Relaxed surfaces of Ge2ClF3 (P213)

Miller indices refer to the conventional cell with roughly a = 7.4 Å. A slab's termination, or an adsorbate's site, needn't be the most stable one. Unless it was free, the lattice is the bulk crystal's, which may come from another functional.

A (100) slab (8 Cl, 24 F and 16 Ge atoms), relaxed in r2SCAN with the first 20 atoms held:
48
Lattice="7.5506 0 0 0 7.5506 0 0 0 28.2065" pbc="T T F"
F 6.482 4.665 11.2
F 4.647 6.482 11.218
F 2.886 0.872 11.396
Cl 5.846 1.704 12.032
Cl 1.704 5.48 12.399
F 4.665 4.647 13.035
F 1.069 0.89 13.231
F 2.903 2.707 13.214
Ge 2.993 0.782 13.321
Ge 7.153 7.153 13.706
Ge 3.378 4.173 14.501
Ge 6.768 2.993 14.885
F 6.679 1.069 14.993
F 4.844 2.886 14.975
F 0.89 6.679 15.172
Cl 5.48 5.846 15.808
Cl 2.071 2.071 16.174
F 6.661 2.903 16.81
F 0.872 4.844 16.989
F 2.707 6.661 17.007
Ge 3.931 4.005 6.834
F 5.404 2.753 6.857
F 0.011 1.224 7.115
Ge 7.388 2.993 7.228
F 1.379 6.171 7.236
Cl 5.187 5.431 8.165
Cl 2.844 2.734 8.466
Ge 0.825 6.864 8.751
F 7.001 2.848 9.109
F 2.729 6.975 9.324
F 0.893 4.962 9.485
Ge 4.249 0.448 10.019
Ge 0.52 3.603 10.748
Ge 4.543 4.525 11.128
Ge 0.767 6.801 17.079
Ge 4.295 0.172 17.458
Ge 0.474 3.327 18.187
F 4.668 6.364 18.722
F 6.504 4.351 18.882
F 3.225 0.927 19.098
Ge 4.6 4.462 19.456
Cl 6.619 1.041 19.741
Cl 1.412 5.895 20.041
Ge 3.613 0.782 20.978
F 5.155 5.155 20.971
F 3.786 2.552 21.091
F 1.628 1.023 21.349
Ge 0.156 7.321 21.373

A (100) slab (8 Cl, 24 F and 16 Ge atoms), relaxed in r2SCAN with the first 22 atoms held:
48
Lattice="7.5506 0 0 0 7.5506 0 0 0 28.6345" pbc="T T F"
F 4.665 4.647 11.361
F 2.903 2.707 11.54
Ge 2.993 0.782 11.647
F 1.069 0.89 11.558
Ge 7.153 7.153 12.032
Ge 3.378 4.173 12.827
Ge 6.768 2.993 13.212
F 6.679 1.069 13.319
F 4.844 2.886 13.301
F 0.89 6.679 13.498
Cl 5.48 5.846 14.134
Cl 2.071 2.071 14.501
F 6.661 2.903 15.136
F 0.872 4.844 15.315
F 2.707 6.661 15.333
Ge 0.782 6.768 15.423
Ge 4.173 0.397 15.808
Ge 0.397 3.378 16.602
Ge 4.558 4.558 16.987
F 6.482 4.665 17.077
F 4.647 6.482 17.095
F 2.886 0.872 17.273
Cl 2.248 1.874 6.871
F 6.461 2.603 7.585
F 0.891 4.681 7.726
F 2.65 6.595 7.777
Ge 3.829 0.663 7.93
Ge 0.845 6.34 8.434
Ge 0.059 2.811 8.908
Ge 4.573 4.526 9.404
F 4.837 6.298 9.388
F 6.51 4.405 9.508
F 2.873 0.879 9.713
Cl 5.853 1.588 10.511
Cl 1.72 5.547 10.543
Cl 5.831 1.772 18.092
Cl 1.698 5.363 18.123
F 4.677 4.654 18.921
F 1.04 0.63 19.126
Ge 2.978 0.75 19.23
F 2.714 2.523 19.246
Ge 7.492 6.586 19.727
Ge 6.706 2.565 20.2
Ge 3.721 4.439 20.704
F 6.659 0.906 20.909
F 4.901 2.819 20.857
F 1.09 6.379 21.05
Cl 5.303 5.649 21.763

A (201) slab (16 Cl, 48 F and 32 Ge atoms), relaxed in r2SCAN with the first 34 atoms held:
96
Lattice="7.5506 0 0 0 16.8837 0 0 0 26.9963" pbc="T T F"
F 4.647 10.465 11.283
F 6.661 14.893 11.308
F 2.903 6.196 11.38
F 0.89 2.119 11.531
Cl 5.48 1.09 11.728
Cl 1.704 9.04 11.892
F 4.665 8.011 12.088
F 6.679 3.935 12.239
F 2.886 12.121 12.311
F 0.872 16.549 12.336
Ge 0.397 14.662 12.832
F 4.844 5.568 13.036
Ge 6.768 5.704 13.004
F 2.707 1.283 13.165
Ge 3.378 6.931 13.187
Ge 0.782 1.339 13.293
Cl 5.846 12.581 13.252
Cl 2.071 4.303 13.744
Ge 4.558 15.545 13.703
Ge 7.153 9.953 13.809
F 6.482 15.601 13.832
Ge 2.993 11.18 13.992
F 1.069 11.316 13.96
Ge 4.173 2.222 14.165
F 4.647 0.335 14.66
F 6.661 4.763 14.685
F 2.903 12.949 14.757
F 0.89 8.873 14.908
Cl 5.48 7.844 15.105
Cl 1.704 15.793 15.269
F 4.665 14.765 15.465
F 6.679 10.688 15.616
F 2.886 1.99 15.688
F 0.872 6.419 15.713
Ge 4.591 2.161 6.637
Cl 1.825 7.268 6.649
F 6.324 2.289 6.843
F 4.376 4.02 7.249
F 1.02 14.678 7.209
Ge 6.818 12.742 7.292
Ge 4.284 5.909 7.775
F 6.627 7.864 7.767
Ge 2.675 14.442 7.866
F 2.807 16.418 7.929
F 0.733 12.068 8.124
Cl 5.399 11.142 8.307
F 4.482 1.532 8.514
Cl 1.583 2.224 8.452
Ge 0.593 7.406 8.598
F 1.129 9.454 8.813
F 6.503 13.908 8.847
F 2.835 5.325 8.921
Ge 2.992 0.696 9.493
Ge 6.621 15.735 9.548
F 4.825 15.673 9.55
Cl 5.629 5.545 9.735
F 2.697 11.275 9.833
Ge 0.828 10.693 10.139
Cl 1.992 14.408 10.125
Ge 4.754 8.753 10.268
Ge 6.99 3.008 10.501
F 6.523 8.843 10.514
F 0.962 4.571 10.551
Ge 2.812 4.4 10.681
Ge 4.149 12.238 10.713
Ge 0.373 4.646 16.284
Ge 6.587 12.484 16.315
F 4.738 12.313 16.446
F 2.748 8.041 16.482
Ge 3.214 13.876 16.496
Ge 0.978 8.13 16.728
Cl 5.767 2.476 16.871
Ge 4.604 6.191 16.858
F 6.472 5.609 17.163
Cl 1.853 11.339 17.261
Ge 2.846 1.149 17.449
F 1.05 1.211 17.446
Ge 6.767 16.188 17.503
F 2.727 2.976 18.149
F 6.61 11.558 18.076
F 4.904 7.429 18.183
Ge 4.369 9.478 18.398
Cl 5.359 14.66 18.545
F 0.707 15.351 18.483
Cl 1.624 5.742 18.689
F 4.509 4.815 18.872
F 6.583 0.465 19.067
Ge 6.45 2.442 19.13
F 2.852 9.02 19.229
Ge 0.509 10.975 19.222
Ge 3.042 4.142 19.705
F 0.6 12.864 19.748
F 4.796 2.206 19.787
F 2.549 14.595 20.153
Cl 5.6 9.616 20.347
Ge 0.816 14.722 20.359

A (210) slab (16 Cl, 48 F and 32 Ge atoms), relaxed in r2SCAN with the first 42 atoms held:
96
Lattice="7.5506 0 0 0 16.8837 0 0 0 27.0515" pbc="T T F"
Cl 5.48 1.09 11.075
Cl 2.071 9.204 11.239
Ge 4.558 14.845 11.199
Ge 7.153 3.554 11.304
F 6.482 14.813 11.335
F 2.886 6.188 11.407
F 4.844 10.641 11.432
F 0.89 2.031 11.535
Ge 6.768 10.769 11.488
F 4.665 13.164 12.139
Ge 2.993 4.426 12.187
F 1.069 4.554 12.243
F 2.707 0.382 12.34
F 6.661 9.008 12.268
Cl 5.846 5.991 12.436
Ge 3.378 11.641 12.371
Ge 0.782 0.35 12.476
Cl 1.704 14.105 12.6
F 4.647 15.61 12.968
F 6.679 3.059 13.191
Ge 0.397 7.909 13.348
Ge 4.173 0.533 13.703
F 2.903 5.383 13.86
F 0.872 9.716 14.084
Cl 5.48 11.22 14.452
Cl 2.071 2.451 14.616
Ge 4.558 8.092 14.575
F 6.482 8.06 14.711
Ge 7.153 13.685 14.681
F 4.844 3.887 14.808
F 2.886 16.318 14.783
Ge 6.768 4.016 14.864
F 0.89 12.161 14.912
F 4.665 6.411 15.516
F 6.661 2.254 15.645
Ge 2.993 14.556 15.564
F 1.069 14.685 15.62
Ge 3.378 4.887 15.747
F 2.707 10.512 15.717
Cl 5.846 16.122 15.812
Ge 0.782 10.48 15.853
Cl 1.704 7.352 15.976
F 2.721 2.169 6.907
F 1.2 6.327 6.906
Ge 4.094 13.702 7.108
F 3.002 12.245 7.515
Cl 5.463 7.99 7.583
Ge 4.715 4.795 7.672
Ge 6.815 9.883 7.832
F 6.473 4.629 7.864
F 4.98 0.479 7.999
F 0.757 8.812 8.043
Cl 2.665 15.173 8.164
Ge 2.921 1.874 8.621
F 4.543 3.047 8.605
Ge 0.77 6.586 8.566
Ge 6.505 0.919 8.792
F 2.716 7.104 8.924
Cl 5.526 13.058 8.905
F 6.865 15.884 8.906
F 1.004 11.343 9.005
Ge 2.689 10.727 9.065
Cl 1.707 3.982 9.274
F 4.664 5.511 9.524
F 6.556 9.817 9.815
Ge 0.432 14.638 10.018
Ge 4.114 7.255 10.219
F 2.929 12.079 10.499
F 0.943 16.436 10.715
F 4.718 8.89 16.337
F 6.704 13.247 16.552
Ge 0.339 1.187 16.832
Ge 4.207 10.688 17.034
F 2.78 15.508 17.236
F 0.888 2.931 17.528
Cl 5.482 4.46 17.777
F 4.779 13.982 18.047
Ge 6.465 14.598 17.987
F 6.491 1.338 18.127
F 3.09 9.442 18.146
Cl 1.751 12.267 18.147
Ge 2.729 7.523 18.259
F 0.767 5.395 18.446
Ge 6.696 6.568 18.43
Ge 4.546 1.856 18.485
Cl 6.44 10.153 18.888
F 4.532 16.513 19.008
F 1.204 7.963 19.053
F 2.698 3.813 19.188
Ge 3.039 15.443 19.22
Ge 0.939 3.647 19.379
Cl 1.688 0.452 19.469
F 6.777 13.081 19.536
Ge 0.319 11.624 19.943
F 4.975 2.115 20.145
F 6.496 6.273 20.144

A (211) slab (16 Cl, 48 F and 32 Ge atoms), relaxed in r2SCAN with the first 42 atoms held:
96
Lattice="10.6782 0 0 0 13.0781 0 0 0 27.2306" pbc="T T F"
Cl 0 7.523 11.008
F 6.711 4.759 11.515
F 9.293 4.759 11.493
Ge 3.776 1.728 11.611
F 4.093 4.966 11.588
Ge 5.339 10.447 11.986
Cl 2.41 11.882 12.1
Ge 8.009 3.535 12.25
Ge 8.009 8.03 12.25
Cl 8.009 12.306 12.25
F 5.2 0.607 12.272
F 2.809 7.085 12.316
Ge 2.108 8.948 12.574
F 4.054 9.325 12.889
F 6.637 9.346 12.896
Ge 0 0.229 13.142
F 9.254 9.346 13.115
Ge 4.233 6.087 13.152
Cl 0.259 3.164 13.641
F 5.326 11.444 13.638
F 8.021 4.759 13.741
F 2.796 4.987 13.821
F 10.552 11.444 13.879
Ge 5.901 0.229 14.116
Cl 5.339 3.164 14.091
F 1.372 0.4 14.598
F 3.954 0.4 14.576
F 9.433 0.607 14.671
Ge 9.115 10.447 14.694
Ge 0 6.087 15.069
Cl 7.749 7.523 15.183
Ge 2.67 3.671 15.332
Cl 2.67 7.946 15.332
Ge 2.67 12.253 15.332
F 8.148 2.725 15.398
F 10.539 9.325 15.355
Ge 7.447 4.589 15.657
F 1.297 4.987 15.979
F 9.393 4.966 15.971
Ge 9.572 1.728 16.235
F 3.915 4.987 16.198
Ge 5.339 8.948 16.225
Ge 0.13 9.435 6.847
F 0.158 6.557 7.047
Ge 9.341 5.595 7.106
F 10.318 3.97 7.157
Cl 0.06 11.698 7.287
Ge 9.973 2.135 8.127
Cl 7.7 2.607 8.114
F 1.369 9.169 8.127
F 9.388 9.204 8.34
F 4.151 9.723 8.639
F 9.477 5.567 9.056
Cl 2.986 3.581 9.188
Ge 3.467 8.183 9.159
F 8.114 11.356 9.253
Ge 2.42 12.332 9.632
F 10.244 3.074 9.704
F 1.284 0.582 9.911
F 9.176 0.565 9.854
Ge 5.033 4.451 9.909
Ge 9.613 10.251 9.886
Ge 7.478 13.071 9.944
F 3.889 0.525 10.088
Ge 0.154 5.067 10.359
Cl 5.455 7.724 10.553
F 2.654 9.16 10.712
F 8.158 9.294 10.715
F 5.25 2.662 10.785
F 0.024 7.083 16.75
Cl 5.659 11.988 16.733
F 2.669 0.345 16.851
F 8.129 0.693 16.946
F 5.25 7.077 16.9
Cl 0.065 11.954 17.05
Ge 0.594 8.931 17.171
F 6.75 9.185 17.609
F 4.165 9.295 17.735
Ge 3.82 6.123 17.778
F 9.451 9.102 17.808
Ge 4.625 1.953 18.225
Ge 7.499 12.321 18.235
Cl 2.602 3.221 18.368
F 5.315 4.95 18.389
F 2.585 11.411 18.621
Cl 8.004 3.682 18.663
Ge 1.787 13.002 18.663
Ge 7.922 8.151 18.778
F 6.629 0.505 19.142
F 3.812 0.652 19.239
F 2.46 8.757 19.671
Ge 4.026 9.591 19.724
F 5.272 2.83 19.891
F 7.9 9.492 19.915
Ge 6.322 4.443 19.989
Cl 5.185 7.509 20.09
